Relaxed crystal structures

CuH (P63mc), relaxed in r2SCAN+rVV10:
{"group": "P6_3mc", "cell": {"a": 2.818, "c": 4.521}, "sites": [["Cu", "2b", "1/3", "2/3", 0], ["H", "2b", "1/3", "2/3", 0.3802]]}

YbCuBi (P63mc), relaxed in r2SCAN+rVV10:
{"group": "P6_3mc", "cell": {"a": 4.589, "c": 7.434}, "sites": [["Yb", "2a", 0, 0, 0], ["Bi", "2b", "1/3", "2/3", 0.2314], ["Cu", "2b", "1/3", "2/3", 0.8233]]}

BaSrCu2 (P63mc), relaxed in r2SCAN+rVV10:
{"group": "P6_3mc", "cell": {"a": 4.335, "c": 16.01}, "sites": [["Cu", "2a", 0, 0, 0.2501], ["Cu", "2b", "1/3", "2/3", 0.75], ["Ba", "2b", "1/3", "2/3", 0.3828], ["Sr", "2b", "1/3", "2/3", 0.1282]]}

BiCuTe2 (P63mc), relaxed in r2SCAN+rVV10:
{"group": "P6_3mc", "cell": {"a": 4.35, "c": 14.203}, "sites": [["Te", "2a", 0, 0, 0], ["Bi", "2b", "1/3", "2/3", 0.6216], ["Te", "2b", "1/3", "2/3", 0.2701], ["Cu", "2a", 0, 0, 0.3178]]}

BiCuSe2 (P63mc), relaxed in r2SCAN+rVV10:
{"group": "P6_3mc", "cell": {"a": 4.099, "c": 13.251}, "sites": [["Se", "2a", 0, 0, 0], ["Bi", "2b", "1/3", "2/3", 0.6206], ["Se", "2b", "1/3", "2/3", 0.2697], ["Cu", "2a", 0, 0, 0.3181]]}

CuSbTe2 (P63mc), relaxed in r2SCAN+rVV10:
{"group": "P6_3mc", "cell": {"a": 4.291, "c": 14.052}, "sites": [["Te", "2a", 0, 0, 0], ["Sb", "2b", "1/3", "2/3", 0.6184], ["Te", "2b", "1/3", "2/3", 0.2637], ["Cu", "2a", 0, 0, 0.3175]]}

BiCuTeSe (P63mc), relaxed in r2SCAN+rVV10:
{"group": "P6_3mc", "cell": {"a": 4.178, "c": 13.899}, "sites": [["Te", "2a", 0, 0, 0], ["Bi", "2b", "1/3", "2/3", 0.631], ["Se", "2b", "1/3", "2/3", 0.2742], ["Cu", "2a", 0, 0, 0.3106]]}

BiCuTe2 (P-3m1), relaxed in r2SCAN+rVV10:
{"group": "P-3m1", "cell": {"a": 4.318, "c": 14.316}, "sites": [["Te", "2d", "1/3", "2/3", 0.1233], ["Cu", "2d", "1/3", "2/3", 0.9419], ["Bi", "2c", 0, 0, 0.2722], ["Te", "2d", "1/3", "2/3", 0.6079]]}
